Relaxed structures from a DFT study of N2H4 adsorbed on Ru(0001) precovered with 1.9 (Cp) per nm²

They can include metastable forms and reference structures, such as a clean host or a free molecule. Learned potentials proposed many of the starting structures, and made any amorphous part.

A slab (C15H19N2Ru100), relaxed in rev-vdW-DF2 with the first 50 atoms held:
136
Lattice="13.5531 0 0 -6.7765 11.7373 0 0 0 22.5" pbc="T T F"
Ru 0 1.565 6
Ru 2.711 1.565 6
Ru 5.421 1.565 6
Ru 8.132 1.565 6
Ru 10.842 1.565 6
Ru -1.355 3.912 6
Ru 1.355 3.912 6
Ru 4.066 3.912 6
Ru 6.777 3.912 6
Ru 9.487 3.912 6
Ru -2.711 6.26 6
Ru 0 6.26 6
Ru 2.711 6.26 6
Ru 5.421 6.26 6
Ru 8.132 6.26 6
Ru -4.066 8.607 6
Ru -1.355 8.607 6
Ru 1.355 8.607 6
Ru 4.066 8.607 6
Ru 6.776 8.607 6
Ru -5.421 10.955 6
Ru -2.711 10.955 6
Ru 0 10.955 6
Ru 2.711 10.955 6
Ru 5.421 10.955 6
Ru 1.355 0.782 8.138
Ru 4.066 0.782 8.138
Ru 6.777 0.782 8.138
Ru 9.487 0.782 8.138
Ru 12.198 0.782 8.138
Ru 0 3.13 8.138
Ru 2.711 3.13 8.138
Ru 5.421 3.13 8.138
Ru 8.132 3.13 8.138
Ru 10.843 3.13 8.138
Ru -1.355 5.477 8.138
Ru 1.355 5.477 8.138
Ru 4.066 5.477 8.138
Ru 6.777 5.477 8.138
Ru 9.487 5.477 8.138
Ru -2.711 7.825 8.138
Ru 0 7.825 8.138
Ru 2.711 7.825 8.138
Ru 5.421 7.825 8.138
Ru 8.132 7.825 8.138
Ru -4.066 10.172 8.138
Ru -1.355 10.172 8.138
Ru 1.355 10.172 8.138
Ru 4.066 10.172 8.138
Ru 6.777 10.172 8.138
Ru 0.001 10.951 10.242
Ru -0.01 1.565 10.275
Ru 2.707 1.566 10.287
Ru 5.417 1.563 10.283
Ru 8.132 1.568 10.283
Ru 10.851 1.57 10.261
Ru -1.357 3.916 10.26
Ru 1.356 3.913 10.286
Ru 4.063 3.918 10.274
Ru 6.778 3.914 10.279
Ru 9.477 3.916 10.26
Ru -2.713 6.258 10.268
Ru -0.009 6.252 10.273
Ru 2.706 6.265 10.264
Ru 5.426 6.266 10.264
Ru 8.127 6.261 10.269
Ru -4.066 8.611 10.286
Ru -1.361 8.611 10.279
Ru 1.35 8.611 10.283
Ru 4.067 8.608 10.275
Ru 6.771 8.602 10.277
Ru -5.428 10.957 10.269
Ru -2.711 10.958 10.261
Ru 2.714 10.958 10.275
Ru 5.425 10.952 10.252
Ru 1.346 0.787 12.328
Ru 9.492 0.783 12.335
Ru 0.028 3.143 12.32
Ru 2.677 3.127 12.328
Ru 5.43 3.126 12.313
Ru 8.142 3.169 12.315
Ru -1.41 5.472 12.31
Ru 9.508 5.501 12.331
Ru -2.728 7.799 12.329
Ru 8.174 7.84 12.324
Ru 2.714 7.89 12.31
Ru -4.103 10.172 12.327
Ru -1.369 10.176 12.348
Ru 1.388 10.155 12.328
Ru 4.081 10.164 12.325
Ru 6.811 10.175 12.326
Ru 4.041 0.807 12.435
Ru 6.777 0.794 12.38
Ru 12.218 0.776 12.407
Ru 10.847 3.145 12.435
Ru 1.341 5.492 12.377
Ru 4.07 5.465 12.35
Ru 6.791 5.471 12.441
Ru -0.003 7.8 12.365
Ru 5.438 7.842 12.399
C -0.264 11.325 14.438
C 11.127 0.358 14.474
C 6.261 1.011 14.494
C 9.803 0.989 14.452
C 4.791 1.185 14.526
C 12.143 1.373 14.537
C 10.042 2.442 14.499
C 5.918 5.113 14.528
C 4.497 5.516 14.47
N 0.92 5.988 14.499
C 4.493 6.977 14.468
N 0.379 7.357 14.49
C 5.847 7.471 14.527
C -1.532 10.598 14.464
C -2.592 11.62 14.513
C 11.458 2.683 14.55
C 6.734 6.293 14.558
H 0.132 5.353 14.692
H 1.142 8.001 14.745
H 3.634 7.581 14.774
H 0.679 10.866 14.751
H 4.505 11.065 14.807
H 9.301 3.15 14.879
H 6.236 4.15 14.931
H -3.588 11.41 14.905
H 8.976 0.547 15.012
H -0.426 1.218 14.982
H 6.941 1.71 14.986
H 4.31 2.064 14.959
H -1.659 3.568 15.011
H 3.734 4.934 14.998
H 7.743 6.33 14.969
H 6.119 8.419 14.994
H -1.643 9.654 15.005
H 1.632 5.88 15.237
H -0.399 7.445 15.16

A slab (C15H19N2Ru100), relaxed in rev-vdW-DF2 with the first 50 atoms held:
136
Lattice="13.5531 0 0 -6.7765 11.7373 0 0 0 22.5" pbc="T T F"
Ru 0 1.565 6
Ru 2.711 1.565 6
Ru 5.421 1.565 6
Ru 8.132 1.565 6
Ru 10.842 1.565 6
Ru -1.355 3.912 6
Ru 1.355 3.912 6
Ru 4.066 3.912 6
Ru 6.777 3.912 6
Ru 9.487 3.912 6
Ru -2.711 6.26 6
Ru 0 6.26 6
Ru 2.711 6.26 6
Ru 5.421 6.26 6
Ru 8.132 6.26 6
Ru -4.066 8.607 6
Ru -1.355 8.607 6
Ru 1.355 8.607 6
Ru 4.066 8.607 6
Ru 6.776 8.607 6
Ru -5.421 10.955 6
Ru -2.711 10.955 6
Ru 0 10.955 6
Ru 2.711 10.955 6
Ru 5.421 10.955 6
Ru 1.355 0.782 8.138
Ru 4.066 0.782 8.138
Ru 6.777 0.782 8.138
Ru 9.487 0.782 8.138
Ru 12.198 0.782 8.138
Ru 0 3.13 8.138
Ru 2.711 3.13 8.138
Ru 5.421 3.13 8.138
Ru 8.132 3.13 8.138
Ru 10.843 3.13 8.138
Ru -1.355 5.477 8.138
Ru 1.355 5.477 8.138
Ru 4.066 5.477 8.138
Ru 6.777 5.477 8.138
Ru 9.487 5.477 8.138
Ru -2.711 7.825 8.138
Ru 0 7.825 8.138
Ru 2.711 7.825 8.138
Ru 5.421 7.825 8.138
Ru 8.132 7.825 8.138
Ru -4.066 10.172 8.138
Ru -1.355 10.172 8.138
Ru 1.355 10.172 8.138
Ru 4.066 10.172 8.138
Ru 6.777 10.172 8.138
Ru 0.002 10.954 10.242
Ru -0.003 1.562 10.271
Ru 2.711 1.569 10.286
Ru 5.418 1.565 10.267
Ru 8.136 1.564 10.278
Ru 10.854 1.567 10.263
Ru -1.359 3.918 10.267
Ru 1.36 3.913 10.283
Ru 4.056 3.905 10.277
Ru 6.769 3.915 10.279
Ru 9.49 3.918 10.285
Ru -2.712 6.257 10.267
Ru 0 6.257 10.283
Ru 2.709 6.259 10.267
Ru 5.425 6.26 10.265
Ru 8.13 6.266 10.255
Ru -4.066 8.617 10.252
Ru -1.361 8.607 10.279
Ru 1.353 8.605 10.279
Ru 4.067 8.604 10.283
Ru 6.769 8.611 10.283
Ru 5.426 10.947 10.261
Ru -5.431 10.959 10.264
Ru -2.709 10.961 10.263
Ru 2.716 10.952 10.271
Ru 1.353 0.773 12.324
Ru 9.5 0.777 12.336
Ru 2.679 3.138 12.335
Ru 0.034 3.154 12.322
Ru 5.431 3.151 12.324
Ru 8.105 3.155 12.31
Ru 6.796 5.435 12.308
Ru -1.325 5.471 12.322
Ru 1.345 5.485 12.343
Ru 0.027 7.811 12.327
Ru 8.134 7.837 12.345
Ru 2.654 7.855 12.316
Ru 1.375 10.14 12.327
Ru 4.074 10.143 12.331
Ru -4.104 10.201 12.315
Ru -1.343 10.183 12.347
Ru 6.799 10.184 12.329
Ru 4.052 0.803 12.443
Ru 6.784 0.806 12.372
Ru 12.226 0.763 12.401
Ru 10.856 3.11 12.411
Ru 4.059 5.488 12.37
Ru 9.495 5.473 12.439
Ru -2.696 7.823 12.379
Ru 5.401 7.821 12.378
C -3.826 8.219 14.437
C -0.208 11.359 14.428
C 11.162 0.35 14.476
C 6.33 1.044 14.491
C 9.854 1.011 14.453
C 4.865 1.232 14.531
C 12.202 1.339 14.533
C 10.13 2.458 14.495
C 11.552 2.662 14.534
C -3.364 5.92 14.529
N 4.403 5.957 14.479
C 8.761 6.081 14.518
C -2.749 7.263 14.498
N 4.919 7.335 14.496
C 8.443 7.519 14.456
C -1.48 10.641 14.46
C -2.532 11.676 14.529
H 5.17 5.325 14.749
H 4.111 7.958 14.657
H 0.728 10.88 14.731
H -3.736 9.257 14.759
H 4.518 11.052 14.8
H 4.395 2.123 14.949
H 9.399 3.177 14.873
H -1.506 3.541 14.95
H 8.07 5.339 14.923
H -3.524 11.496 14.945
H 9.02 0.589 15.019
H -0.365 1.167 14.966
H 7.02 1.752 14.954
H -2.862 5.07 14.987
H -1.78 7.466 14.956
H 7.605 7.955 15.009
H -1.562 9.705 15.018
H 3.607 5.851 15.124
H 5.602 7.458 15.258

A slab (C15H19N2Ru100), relaxed in rev-vdW-DF2 with the first 50 atoms held:
136
Lattice="13.5531 0 0 -6.7765 11.7373 0 0 0 22.5" pbc="T T F"
Ru 0 1.565 6
Ru 2.711 1.565 6
Ru 5.421 1.565 6
Ru 8.132 1.565 6
Ru 10.842 1.565 6
Ru -1.355 3.912 6
Ru 1.355 3.912 6
Ru 4.066 3.912 6
Ru 6.777 3.912 6
Ru 9.487 3.912 6
Ru -2.711 6.26 6
Ru 0 6.26 6
Ru 2.711 6.26 6
Ru 5.421 6.26 6
Ru 8.132 6.26 6
Ru -4.066 8.607 6
Ru -1.355 8.607 6
Ru 1.355 8.607 6
Ru 4.066 8.607 6
Ru 6.776 8.607 6
Ru -5.421 10.955 6
Ru -2.711 10.955 6
Ru 0 10.955 6
Ru 2.711 10.955 6
Ru 5.421 10.955 6
Ru 1.355 0.782 8.138
Ru 4.066 0.782 8.138
Ru 6.777 0.782 8.138
Ru 9.487 0.782 8.138
Ru 12.198 0.782 8.138
Ru 0 3.13 8.138
Ru 2.711 3.13 8.138
Ru 5.421 3.13 8.138
Ru 8.132 3.13 8.138
Ru 10.843 3.13 8.138
Ru -1.355 5.477 8.138
Ru 1.355 5.477 8.138
Ru 4.066 5.477 8.138
Ru 6.777 5.477 8.138
Ru 9.487 5.477 8.138
Ru -2.711 7.825 8.138
Ru 0 7.825 8.138
Ru 2.711 7.825 8.138
Ru 5.421 7.825 8.138
Ru 8.132 7.825 8.138
Ru -4.066 10.172 8.138
Ru -1.355 10.172 8.138
Ru 1.355 10.172 8.138
Ru 4.066 10.172 8.138
Ru 6.777 10.172 8.138
Ru -1.353 8.599 10.241
Ru -0.005 1.57 10.28
Ru 2.71 1.573 10.276
Ru 5.42 1.569 10.284
Ru 8.122 1.571 10.259
Ru 10.833 1.562 10.274
Ru -1.355 3.909 10.28
Ru 1.345 3.917 10.252
Ru 4.067 3.915 10.263
Ru 6.779 3.912 10.269
Ru 9.481 3.913 10.268
Ru -2.712 6.26 10.281
Ru -0.005 6.259 10.285
Ru 2.707 6.257 10.277
Ru 5.415 6.254 10.277
Ru 8.136 6.264 10.286
Ru -4.064 8.61 10.264
Ru 1.36 8.611 10.278
Ru 4.069 8.603 10.252
Ru 6.768 8.611 10.27
Ru 5.412 10.948 10.271
Ru -5.426 10.953 10.283
Ru -2.714 10.954 10.278
Ru -0.001 10.959 10.28
Ru 2.72 10.959 10.262
Ru 1.315 0.794 12.321
Ru 4.071 0.776 12.313
Ru 6.783 0.822 12.317
Ru 12.233 0.802 12.32
Ru -0.005 3.101 12.325
Ru 10.83 3.126 12.32
Ru 8.157 3.153 12.336
Ru 1.328 5.499 12.327
Ru 6.823 5.489 12.326
Ru 9.462 5.454 12.327
Ru 0.037 7.8 12.323
Ru 2.717 7.809 12.322
Ru 5.455 7.829 12.326
Ru 8.095 7.823 12.324
Ru 1.36 10.166 12.334
Ru 6.763 10.173 12.327
Ru 9.489 0.796 12.417
Ru 2.7 3.12 12.386
Ru 5.437 3.126 12.433
Ru -1.357 5.45 12.397
Ru 4.083 5.492 12.364
Ru -2.731 7.834 12.366
Ru -4.099 10.202 12.433
Ru -1.359 10.18 12.368
Ru 4.083 10.158 12.423
C -1.712 8.915 14.434
C 8.602 0.021 14.477
C 9.996 0.377 14.538
C 4.677 2.789 14.549
C 3.214 3.005 14.511
C 5.323 4.069 14.537
C 3.009 4.436 14.465
C 4.292 5.12 14.489
C -3.029 8.284 14.472
C -4.016 9.381 14.517
C 3.066 9.765 14.498
C 1.696 10.297 14.455
C -1.86 10.36 14.474
C -3.314 10.635 14.508
C 3.997 10.857 14.548
N -1.33 5.341 14.581
H 7.803 0.683 14.823
H 2.081 4.921 14.776
H -0.798 8.409 14.762
H -1.62 3.403 14.901
H 6.329 4.25 14.917
H 10.567 4.276 14.89
H -0.345 5.267 14.858
H 3.293 8.759 14.856
H -5.014 9.247 14.936
H -3.729 11.552 14.933
H 10.359 1.29 15.01
H 5.126 1.892 14.978
H 2.507 2.331 14.998
H 4.428 6.079 14.993
H -1.67 6.217 14.993
H -3.229 7.363 15.027
H 0.893 9.798 15.002
H 4.992 10.786 14.987
H -1.141 11 14.99
N -2.032 4.269 15.295

A slab (C15H19N2Ru100), relaxed in rev-vdW-DF2 with the first 50 atoms held:
136
Lattice="13.5531 0 0 -6.7765 11.7373 0 0 0 22.5" pbc="T T F"
Ru 0 1.565 6
Ru 2.711 1.565 6
Ru 5.421 1.565 6
Ru 8.132 1.565 6
Ru 10.842 1.565 6
Ru -1.355 3.912 6
Ru 1.355 3.912 6
Ru 4.066 3.912 6
Ru 6.777 3.912 6
Ru 9.487 3.912 6
Ru -2.711 6.26 6
Ru 0 6.26 6
Ru 2.711 6.26 6
Ru 5.421 6.26 6
Ru 8.132 6.26 6
Ru -4.066 8.607 6
Ru -1.355 8.607 6
Ru 1.355 8.607 6
Ru 4.066 8.607 6
Ru 6.776 8.607 6
Ru -5.421 10.955 6
Ru -2.711 10.955 6
Ru 0 10.955 6
Ru 2.711 10.955 6
Ru 5.421 10.955 6
Ru 1.355 0.782 8.138
Ru 4.066 0.782 8.138
Ru 6.777 0.782 8.138
Ru 9.487 0.782 8.138
Ru 12.198 0.782 8.138
Ru 0 3.13 8.138
Ru 2.711 3.13 8.138
Ru 5.421 3.13 8.138
Ru 8.132 3.13 8.138
Ru 10.843 3.13 8.138
Ru -1.355 5.477 8.138
Ru 1.355 5.477 8.138
Ru 4.066 5.477 8.138
Ru 6.777 5.477 8.138
Ru 9.487 5.477 8.138
Ru -2.711 7.825 8.138
Ru 0 7.825 8.138
Ru 2.711 7.825 8.138
Ru 5.421 7.825 8.138
Ru 8.132 7.825 8.138
Ru -4.066 10.172 8.138
Ru -1.355 10.172 8.138
Ru 1.355 10.172 8.138
Ru 4.066 10.172 8.138
Ru 6.777 10.172 8.138
Ru -0.011 1.565 10.289
Ru 2.714 1.562 10.286
Ru 5.425 1.565 10.281
Ru 8.138 1.567 10.289
Ru 10.847 1.568 10.26
Ru -1.358 3.911 10.267
Ru 1.359 3.909 10.285
Ru 4.064 3.91 10.256
Ru 6.776 3.912 10.28
Ru 9.48 3.915 10.252
Ru -2.711 6.258 10.274
Ru -0.007 6.251 10.274
Ru 2.711 6.26 10.268
Ru 5.421 6.264 10.268
Ru 8.122 6.261 10.274
Ru -4.069 8.61 10.283
Ru -1.361 8.619 10.285
Ru 1.348 8.613 10.279
Ru 4.069 8.606 10.278
Ru 6.777 8.609 10.262
Ru 2.713 10.95 10.276
Ru 5.425 10.947 10.256
Ru -5.426 10.95 10.261
Ru -2.714 10.956 10.268
Ru 0.001 10.958 10.253
Ru 1.336 0.79 12.317
Ru 6.79 0.811 12.331
Ru 9.471 0.768 12.341
Ru 0.035 3.143 12.325
Ru 2.692 3.126 12.331
Ru 5.442 3.116 12.326
Ru 8.121 3.141 12.324
Ru -1.408 5.469 12.313
Ru 9.505 5.497 12.325
Ru -2.732 7.775 12.322
Ru 8.141 7.833 12.318
Ru 2.716 7.893 12.304
Ru 1.367 10.154 12.329
Ru 4.079 10.15 12.33
Ru 6.783 10.166 12.321
Ru 4.061 0.802 12.387
Ru 12.213 0.783 12.395
Ru 10.845 3.143 12.433
Ru 1.345 5.488 12.377
Ru 4.061 5.47 12.35
Ru 6.789 5.47 12.409
Ru 0 7.804 12.365
Ru 5.429 7.837 12.443
Ru -4.082 10.174 12.441
Ru -1.345 10.167 12.359
C 10.954 0.321 14.463
C 3.664 0.489 14.525
C 9.666 1.002 14.472
C 12.018 1.294 14.523
C 9.956 2.44 14.512
C 5.777 5.078 14.486
C 4.452 5.713 14.457
N 0.911 5.978 14.492
C 6.794 6.09 14.545
C 4.701 7.168 14.517
N 0.397 7.355 14.489
C -3.197 9.87 14.534
C -1.775 10.267 14.47
C -1.761 11.729 14.46
C 11.38 2.628 14.552
C 6.117 7.403 14.559
C -4.005 11.053 14.56
H 0.11 5.357 14.677
H 1.178 7.987 14.72
H 5.887 0.578 14.768
H 5.927 4.048 14.819
H 4.297 11.013 14.765
H 9.237 3.177 14.875
H 3.967 7.879 14.9
H -3.52 8.904 14.925
H 8.79 0.573 14.963
H -0.577 1.097 15.008
H 3.395 1.446 14.974
H -1.701 3.494 15.014
H 3.635 5.252 15.024
H 7.785 5.937 14.973
H 6.573 8.293 14.993
H -1.007 9.721 15.025
H -5.014 11.092 14.973
H 1.619 5.851 15.23
H -0.362 7.462 15.178
